Relaxed structures: Pm-3m HoRh(111) on C2/m CuNbO3(021)

4 cells of HoRh(111) on 1 of CuNbO3(021), with [1-10] along [1-12]; the film is strained by −0.4% and −4.9% in the plane and +3.3% along its normal. The learned potential PET-MAD placed the film on the substrate, for up to three pairs of terminations. DFT then relaxed up to 6 Å on each side of the interface, with the rest of the substrate held and the rest of the film rigid, and the same atoms of each slab alone.

The interface (28 Cu, 24 Ho, 28 Nb, 84 O and 24 Rh atoms), relaxed in r2SCAN+rVV10:
188
Lattice="9.0895 0 0 -4.417 8.2236 0 0 0 50.4" pbc="T T F"
O -1.269 3.299 7
O 4.749 2.511 7.263
O 2.204 0.857 7.607
Cu 8.178 1.591 7.69
Cu 5.404 0.882 7.879
O -2.238 6.21 8.046
O 4.288 8.059 8.238
Nb -1.407 4.525 8.329
O 3.634 5.245 8.45
O 1.595 7.497 8.529
Nb 4.434 3.556 8.686
Nb -2.872 7.988 8.749
O 0.232 4.67 9.091
O 6.231 3.745 9.447
Nb 3.035 6.884 9.419
Cu 0.566 2.957 9.628
O 3.445 2.561 9.823
Cu 6.821 2.005 9.93
O -1.31 7.978 10.136
O 1.011 1.261 10.197
O 4.927 7.025 10.525
O 7.333 0.363 10.633
O 2.406 5.823 10.989
Cu -0.698 6.459 11.028
Nb 3.016 1.336 11.339
Cu 5.609 5.618 11.458
Nb -0.176 0.466 11.766
O -0.08 4.903 11.857
O 2.255 3.08 12.033
O 4.619 1.316 12.176
O 6.198 4.105 12.253
O -0.6 2.197 12.393
O 1.749 0.437 12.508
Nb 1.827 4.814 12.501
Cu 0.687 7.962 12.911
Nb -1.312 3.885 13.085
O 3.932 7.612 13.192
Cu -1.975 7.111 13.275
O 3.426 4.923 13.706
O 1.369 6.482 13.747
O 0.699 4.045 14.14
O -1.359 5.605 14.182
Cu 4.043 3.417 14.613
O 7.224 2.916 14.695
Nb 3.38 6.643 14.802
Cu 1.381 2.566 14.977
O 4.736 1.867 15.38
Nb 0.241 5.715 15.386
O 7.084 0.107 15.495
O 4.928 6.494 15.7
O 1.931 1.037 15.757
O -0.225 7.423 15.962
Nb 6.618 1.816 16.07
O 2.123 5.664 16.077
Cu 5.478 4.965 16.48
Nb 3.479 0.888 16.654
Cu 2.816 4.114 16.844
O -0.365 4.615 16.762
O -0.872 1.926 17.275
O 6.16 3.485 17.317
O 5.49 1.048 17.709
O 3.433 2.607 17.751
Cu 8.834 0.42 18.182
O -1.49 8.142 18.264
Nb -0.918 3.646 18.372
Cu 1.755 7.792 18.546
O 5.11 7.093 18.949
Nb 5.032 2.717 18.956
O -1.631 5.334 19.064
O 0.63 3.496 19.269
O 2.306 6.263 19.326
O 4.567 4.426 19.531
O 6.915 2.666 19.646
Nb -2.097 7.043 19.64
Cu 1.18 1.968 20.049
Nb 3.854 6.114 20.224
O 4.426 1.618 20.331
Cu 7.608 1.117 20.413
O -0.497 7.152 20.844
O 1.862 0.488 20.886
O -3.224 6.275 21.279
O 3.807 7.834 21.32
O 3.301 5.145 21.834
Cu 0.12 5.646 21.751
Nb 3.873 0.649 21.941
Cu -2.543 4.795 22.115
O 0.812 4.096 22.518
Nb -3.682 7.944 22.525
O 3.161 2.337 22.633
O 5.421 0.499 22.838
O 7.098 3.266 22.895
O 0.269 1.429 23.101
Nb 2.695 4.045 23.209
O -1.8 7.893 23.215
Cu 1.555 7.194 23.618
Nb -0.444 3.117 23.793
O 4.801 6.844 23.9
Cu -1.107 6.343 23.983
O 4.295 4.155 24.414
O 2.237 5.714 24.455
O 1.567 3.277 24.848
O -0.491 4.837 24.889
Cu 4.911 2.649 25.32
O -0.997 2.148 25.403
Nb 4.248 5.875 25.51
Cu 2.249 1.798 25.685
O 5.604 1.099 26.088
Nb 1.104 4.92 26.101
O 3.483 7.565 26.11
O 2.88 0.326 26.505
O 5.791 5.851 26.553
O 0.673 6.662 26.592
O 2.996 4.873 26.744
Nb 7.51 1.024 26.774
Cu 6.4 4.266 27.212
Nb 4.424 0.085 27.379
Cu 3.74 3.391 27.562
O 0.573 3.991 27.656
O 0.052 1.177 27.855
O 7.108 2.831 28.069
O 6.392 0.362 28.417
O 4.31 1.85 28.434
Cu 5.035 6.088 28.388
Nb 0.134 2.65 29.032
O -0.392 7.228 29.01
Cu 3.22 7.351 29.199
Nb 5.885 2.114 29.573
O 1.539 2.252 30.076
O 7.848 1.895 30.341
O 5.063 3.675 30.315
O -0.36 4.269 30.345
Nb -0.811 6.06 30.38
O -2.629 6.136 30.522
Nb 4.171 5.565 30.769
O 2.348 5.922 30.783
Cu 8.782 0.113 31.124
O 5.402 1.105 31.104
Cu 1.849 1.576 31.904
O -0.394 6.733 32.139
Ho 1.782 7.588 32.148
Ho 4.385 2.806 32.349
Ho -0.591 2.899 32.305
O 5.021 5.119 32.59
Ho -2.748 7.013 32.64
Rh 8.485 0.21 33.688
Rh 1.787 4.021 33.657
Rh 3.962 0.372 33.829
Rh 6.561 4.177 33.8
Ho 3.94 5.633 34.445
Ho -0.293 5.708 34.372
Ho 1.687 1.57 34.666
Ho 6.34 1.579 34.723
Rh 4.048 2.924 35.608
Rh -0.517 2.962 35.6
Rh -2.717 6.987 35.562
Rh 1.813 7.075 35.57
Ho 8.534 0.133 36.614
Ho 3.97 0.169 36.603
Ho 1.759 4.307 36.574
Ho 6.332 4.363 36.566
Rh 1.714 1.557 37.616
Rh 6.283 1.562 37.619
Rh -0.464 5.676 37.557
Rh 4.048 5.654 37.561
Ho -0.527 2.934 38.588
Ho 4.018 2.934 38.588
Ho -2.735 7.045 38.588
Ho 1.81 7.045 38.588
Rh 3.974 0.196 39.591
Rh 8.518 0.196 39.591
Rh 1.765 4.307 39.591
Rh 6.31 4.307 39.591
Ho 1.724 1.574 40.595
Ho 6.269 1.574 40.595
Ho -0.484 5.686 40.595
Ho 4.061 5.686 40.595
Rh -0.537 2.971 41.624
Rh 4.007 2.971 41.624
Rh -2.746 7.083 41.624
Rh 1.799 7.083 41.624
Ho 3.973 0.223 42.85
Ho 8.518 0.223 42.85
Ho 1.765 4.334 42.85
Ho 6.31 4.334 42.85
Rh 1.695 1.683 43.237
Rh 6.239 1.683 43.237
Rh -0.514 5.794 43.237
Rh 4.031 5.794 43.237

The strained slab of Pm-3m HoRh(111) alone (24 Ho and 24 Rh atoms), relaxed in r2SCAN+rVV10:
48
Lattice="9.0895 0 0 -4.417 8.2236 0 0 0 24" pbc="T T F"
Ho -0.513 2.988 6.765
Ho 4.031 2.988 6.765
Ho -2.722 7.1 6.765
Ho 1.823 7.1 6.765
Rh 4.003 0.194 7.834
Rh 8.548 0.194 7.834
Rh 1.794 4.306 7.834
Rh 6.339 4.306 7.834
Ho 1.747 1.584 8.744
Ho 6.292 1.584 8.744
Ho -0.462 5.696 8.744
Ho 4.083 5.696 8.744
Rh -0.505 2.95 9.708
Rh 4.04 2.95 9.708
Rh -2.713 7.062 9.708
Rh 1.831 7.062 9.708
Ho 3.996 0.213 10.746
Ho 8.541 0.213 10.746
Ho 1.788 4.325 10.746
Ho 6.332 4.325 10.746
Rh 1.746 1.583 11.732
Rh 6.291 1.583 11.732
Rh -0.462 5.695 11.732
Rh 4.082 5.695 11.732
Ho -0.505 2.96 12.75
Ho 4.04 2.96 12.75
Ho -2.714 7.072 12.75
Ho 1.831 7.072 12.75
Rh 3.995 0.222 13.753
Rh 8.54 0.222 13.753
Rh 1.787 4.334 13.753
Rh 6.332 4.334 13.753
Ho 1.746 1.601 14.756
Ho 6.291 1.601 14.756
Ho -0.463 5.712 14.756
Ho 4.082 5.712 14.756
Rh -0.516 2.997 15.785
Rh 4.029 2.997 15.785
Rh -2.724 7.109 15.785
Rh 1.82 7.109 15.785
Ho 3.995 0.249 17.012
Ho 8.54 0.249 17.012
Ho 1.786 4.361 17.012
Ho 6.331 4.361 17.012
Rh 1.716 1.709 17.399
Rh 6.261 1.709 17.399
Rh -0.492 5.821 17.399
Rh 4.053 5.821 17.399

The interface (28 Cu, 24 Ho, 28 Nb, 84 O and 24 Rh atoms), relaxed in r2SCAN+rVV10:
188
Lattice="9.0895 0 0 -4.417 8.2236 0 0 0 50.4" pbc="T T F"
O -1.269 3.299 7.051
O 4.749 2.511 7.314
O 2.204 0.857 7.657
Cu 8.178 1.591 7.74
Cu 5.404 0.882 7.929
O -2.238 6.21 8.097
O 4.288 8.059 8.288
Nb -1.407 4.525 8.379
O 3.634 5.245 8.5
O 1.595 7.497 8.579
Nb 4.434 3.556 8.736
Nb -2.872 7.988 8.799
O 0.232 4.67 9.141
O 6.231 3.745 9.497
Nb 3.035 6.884 9.469
Cu 0.566 2.957 9.678
O 3.445 2.561 9.873
Cu 6.821 2.005 9.98
O 1.011 1.261 10.248
O -1.31 7.978 10.187
O 4.927 7.025 10.576
O 7.333 0.363 10.683
O 2.406 5.823 11.04
Cu -0.698 6.459 11.079
Nb 3.016 1.336 11.389
Cu 5.609 5.618 11.508
Nb -0.176 0.466 11.816
O -0.08 4.903 11.907
O 2.255 3.08 12.084
O 4.619 1.316 12.226
O 6.198 4.105 12.303
O -0.6 2.197 12.443
O 1.749 0.437 12.558
Nb 1.827 4.814 12.551
Cu 0.687 7.962 12.961
Nb -1.312 3.885 13.135
O 3.932 7.612 13.243
Cu -1.975 7.111 13.325
O 3.426 4.923 13.756
O 1.369 6.482 13.797
O 0.699 4.045 14.19
O -1.359 5.605 14.232
O 7.224 2.916 14.745
Cu 4.043 3.417 14.663
Nb 3.38 6.643 14.853
Cu 1.381 2.566 15.027
O 4.736 1.867 15.43
Nb 0.241 5.715 15.437
O 7.084 0.107 15.545
O 1.931 1.037 15.807
O 4.928 6.494 15.75
O -0.225 7.423 16.012
Nb 6.618 1.816 16.12
O 2.123 5.664 16.127
Cu 5.478 4.965 16.53
Nb 3.479 0.888 16.705
O -0.365 4.615 16.812
Cu 2.816 4.114 16.894
O -0.872 1.926 17.325
O 6.16 3.485 17.367
O 5.49 1.048 17.76
O 3.433 2.607 17.801
Cu 8.834 0.42 18.232
O -1.49 8.142 18.315
Nb -0.918 3.646 18.422
Cu 1.755 7.792 18.596
Nb 5.032 2.717 19.006
O 5.11 7.093 18.999
O -1.631 5.334 19.114
O 0.63 3.496 19.319
O 2.306 6.263 19.376
O 4.567 4.426 19.581
O 6.915 2.666 19.697
Nb -2.097 7.043 19.69
Cu 1.18 1.968 20.099
Nb 3.854 6.114 20.274
O 4.426 1.618 20.381
Cu 7.608 1.117 20.464
O 1.862 0.488 20.936
O -0.497 7.152 20.895
O -3.224 6.275 21.329
O 3.807 7.834 21.37
Cu 0.12 5.646 21.801
O 3.301 5.145 21.884
Nb 3.873 0.649 21.991
Cu -2.543 4.795 22.166
O 0.812 4.096 22.569
Nb -3.682 7.944 22.575
O 3.161 2.337 22.684
O 5.421 0.499 22.889
O 7.098 3.266 22.946
O 0.269 1.429 23.151
Nb 2.695 4.045 23.259
O -1.8 7.893 23.266
Cu 1.555 7.194 23.669
Nb -0.444 3.117 23.843
Cu -1.107 6.343 24.033
O 4.801 6.844 23.95
O 4.295 4.155 24.464
O 2.237 5.714 24.505
O 1.567 3.277 24.898
O -0.491 4.837 24.94
Cu 4.911 2.649 25.371
O -0.997 2.148 25.453
Nb 4.248 5.875 25.561
Cu 2.249 1.798 25.735
O 5.604 1.099 26.138
Nb 1.093 4.974 26.126
O 5.921 5.716 26.161
O 3.557 7.589 26.308
O 2.883 0.341 26.531
Nb 7.398 1.078 26.808
O 2.971 4.956 26.85
O 0.59 6.63 26.867
Cu 6.298 4.304 27.272
O 0.491 3.793 27.433
Nb 4.328 0.084 27.561
Cu 3.716 3.449 27.571
O 7.006 2.767 28.044
O -0.063 1.063 28.141
O 4.305 1.981 28.472
Cu -3.918 7.549 28.497
O 6.313 0.314 28.628
O -3.107 5.924 28.799
Nb -0.065 2.793 29.012
O -0.937 7.604 29.095
Nb 5.782 2.081 29.722
Cu 2.743 7.239 29.738
O -0.668 4.6 29.771
O 1.452 2.97 29.968
Nb -1.746 6.154 30.037
O 7.713 2.146 30.439
O 3.161 5.663 30.681
O 5.716 3.716 30.823
O 4.964 1.16 31.109
Ho 1.197 4.808 31.261
O -3.08 6.491 31.441
O -0.155 6.564 31.397
Cu 8.012 0.67 31.58
Nb 4.493 4.833 31.931
Cu 3.35 2 31.951
Ho 7.342 3.177 32.593
Rh 2.945 6.858 32.604
Rh 0.901 2.28 32.713
Rh -1.531 5.739 32.765
Ho 0.541 8 32.846
Ho -3.586 7.801 33.174
Rh 2.952 3.894 33.487
Rh 7.407 0.93 34.267
Rh 0.585 4.958 34.336
Rh 5.399 5.085 34.341
Rh 2.879 1.077 34.367
Ho 5.111 2.464 35.084
Ho 2.914 6.428 35.203
Ho 0.57 2.417 35.258
Ho -1.482 6.523 35.338
Rh 0.726 7.92 36.244
Rh 2.903 3.747 36.336
Rh -1.67 3.756 36.257
Rh -3.816 7.844 36.286
Ho 2.883 1.044 37.245
Ho 7.393 1.02 37.196
Ho 0.67 5.125 37.267
Ho 5.198 5.133 37.256
Rh 0.62 2.393 38.245
Rh 5.165 2.393 38.245
Rh -1.589 6.505 38.245
Rh 2.956 6.505 38.245
Ho -1.629 3.765 39.249
Ho 2.916 3.765 39.249
Ho -3.837 7.877 39.249
Ho 0.707 7.877 39.249
Rh 2.872 1.026 40.318
Rh 7.417 1.026 40.318
Rh 0.664 5.138 40.318
Rh 5.208 5.138 40.318
Ho 0.622 2.389 41.299
Ho 5.167 2.389 41.299
Ho -1.587 6.501 41.299
Ho 2.958 6.501 41.299
Rh -1.633 3.772 42.224
Rh 2.912 3.772 42.224
Rh -3.841 7.884 42.224
Rh 0.704 7.884 42.224
Ho 2.885 0.985 43.353
Ho 7.429 0.985 43.353
Ho 0.676 5.097 43.353
Ho 5.221 5.097 43.353

The strained slab of Pm-3m HoRh(111) alone (24 Ho and 24 Rh atoms), relaxed in r2SCAN+rVV10:
48
Lattice="9.0895 0 0 -4.417 8.2236 0 0 0 24" pbc="T T F"
Rh -0.081 2.328 6.746
Rh 4.463 2.328 6.746
Rh -2.29 6.44 6.746
Rh 2.255 6.44 6.746
Ho 2.179 3.788 7.15
Ho 6.724 3.788 7.15
Ho -0.029 7.899 7.15
Ho 4.515 7.899 7.15
Rh 2.142 1.029 8.303
Rh 6.687 1.029 8.303
Rh -0.067 5.141 8.303
Rh 4.478 5.141 8.303
Ho -0.12 2.433 9.319
Ho 4.425 2.433 9.319
Ho -2.329 6.544 9.319
Ho 2.216 6.544 9.319
Rh 2.171 3.811 10.293
Rh 6.715 3.811 10.293
Rh -0.038 7.922 10.293
Rh 4.507 7.922 10.293
Ho 2.124 1.075 11.282
Ho 6.669 1.075 11.282
Ho -0.084 5.187 11.282
Ho 4.461 5.187 11.282
Rh -0.128 2.453 12.297
Rh 4.417 2.453 12.297
Rh -2.336 6.565 12.297
Rh 2.209 6.565 12.297
Ho 2.168 3.825 13.301
Ho 6.713 3.825 13.301
Ho -0.04 7.937 13.301
Ho 4.505 7.937 13.301
Rh 2.125 1.086 14.37
Rh 6.67 1.086 14.37
Rh -0.084 5.198 14.37
Rh 4.461 5.198 14.37
Ho -0.126 2.449 15.351
Ho 4.419 2.449 15.351
Ho -2.334 6.561 15.351
Ho 2.211 6.561 15.351
Rh 2.165 3.832 16.276
Rh 6.709 3.832 16.276
Rh -0.044 7.944 16.276
Rh 4.501 7.944 16.276
Ho 2.137 1.045 17.405
Ho 6.682 1.045 17.405
Ho -0.071 5.157 17.405
Ho 4.473 5.157 17.405
